Relaxed crystal structures

Lu2HgSe4 (Fd-3m), relaxed in r2SCAN+rVV10:
{"group": "Fd-3m", "origin": 2, "cell": {"a": 11.522}, "sites": [["Lu", "16c", 0, 0, 0], ["Hg", "8b", 0.375, 0.375, 0.375], ["Se", "32e", 0.2418, 0.2418, 0.2418]]}

Y2CdTe4 (Fd-3m), relaxed in r2SCAN+rVV10:
{"group": "Fd-3m", "origin": 2, "cell": {"a": 12.528}, "sites": [["Y", "16c", 0, 0, 0], ["Cd", "8b", 0.375, 0.375, 0.375], ["Te", "32e", 0.2449, 0.2449, 0.2449]]}

La2CdTe4 (I-42d), relaxed in r2SCAN+rVV10:
{"group": "I-42d", "cell": {"a": 9.421, "c": 10.093}, "sites": [["La", "8d", 0.6258, 0.25, 0.125], ["Cd", "4a", 0, 0, 0], ["Te", "16e", 0.9311, 0.1981, 0.3089]]}

Y2CdTe4 (Pnma), relaxed in r2SCAN+rVV10:
{"group": "Pnma", "cell": {"a": 15.19, "b": 8.763, "c": 7.286}, "sites": [["Y", "4a", 0, 0, 0], ["Y", "4c", 0.2582, 0.25, 0.0064], ["Cd", "4c", 0.0922, 0.25, 0.3993], ["Te", "4c", 0.0887, 0.25, 0.7792], ["Te", "4c", 0.4197, 0.25, 0.2548], ["Te", "8d", 0.1713, -0.0076, 0.2308]]}

Y2CdTe4 (Imma), relaxed in r2SCAN+rVV10:
{"group": "Imma", "cell": {"a": 8.733, "b": 8.778, "c": 11.917}, "sites": [["Y", "4a", 0, 0, 0], ["Y", "4d", 0.25, 0.25, 0.75], ["Cd", "4b", 0, 0, 0.5], ["Te", "8h", 0, -0.0016, 0.2551], ["Te", "8i", 0.2478, 0.25, 0.0087]]}
